Relaxed surfaces of InTiMo2O6 (Amm2)

Miller indices refer to the conventional cell with roughly a = 6.9 Å, b = 8.5 Å, c = 4.9 Å. A slab's termination, or an adsorbate's site, needn't be the most stable one. Unless it was free, the lattice is the bulk crystal's, which may come from another functional.

A (100) slab (4 In, 8 Mo, 24 O and 4 Ti atoms), relaxed in r2SCAN:
40
Lattice="4.9042 0 0 0.0012 8.4936 0 0 0 28.3963" pbc="T T F"
In 4.857 0.072 7.698
O 0.799 7.115 9.549
O 0.803 1.374 9.558
O 3.281 2.81 9.589
O 0.821 4.23 9.578
O 3.287 5.669 9.586
O 3.299 8.49 9.567
Ti 1.641 5.658 10.733
Ti 4.084 1.42 10.805
Mo 1.641 2.824 10.754
Mo 4.099 4.238 10.757
Mo 4.086 7.063 10.791
Mo 1.644 8.489 10.787
O 0.827 1.411 11.974
O 3.259 2.85 11.986
O 0.835 4.234 11.964
O 3.269 5.633 11.975
O 0.826 7.066 11.965
O 3.281 8.482 11.986
In 2.414 4.295 14.096
In 4.865 0.048 14.3
O 0.817 1.386 16.421
O 3.277 2.819 16.431
O 0.828 4.236 16.41
O 3.28 5.658 16.423
O 0.808 7.097 16.41
O 3.288 8.481 16.432
Mo 1.634 2.817 17.606
Mo 4.096 4.242 17.609
Ti 1.632 5.667 17.591
Mo 4.094 7.071 17.642
Mo 1.647 8.485 17.639
Ti 4.092 1.411 17.663
O 0.834 1.422 18.81
O 3.25 2.868 18.848
O 0.847 4.243 18.83
O 3.255 5.621 18.838
O 0.83 7.057 18.807
O 3.273 8.477 18.818
In 2.406 4.319 20.698

A (100) slab (2 In, 4 Mo, 12 O and 2 Ti atoms), relaxed in r2SCAN with the first 7 atoms held:
20
Lattice="4.9036 0 0 2.4518 4.2473 0 0 0 26.1773" pbc="T T F"
Ti 3.268 0 10.774
Mo 0.824 1.418 10.774
Mo 3.276 2.83 10.774
O 1.631 0 11.979
O 4.099 1.411 11.977
O 1.648 2.836 11.977
In 4.847 0 14.198
In 4.852 0 7.741
O 1.618 0 9.527
O 4.1 1.387 9.533
O 6.551 2.861 9.533
O 1.663 0 16.377
O 4.152 1.42 16.378
O 1.7 2.827 16.378
Ti 3.312 0 17.619
Mo 0.869 1.42 17.583
Mo 3.32 2.828 17.583
O 4.147 1.432 18.749
O 1.696 2.815 18.749
O 1.661 0 18.751
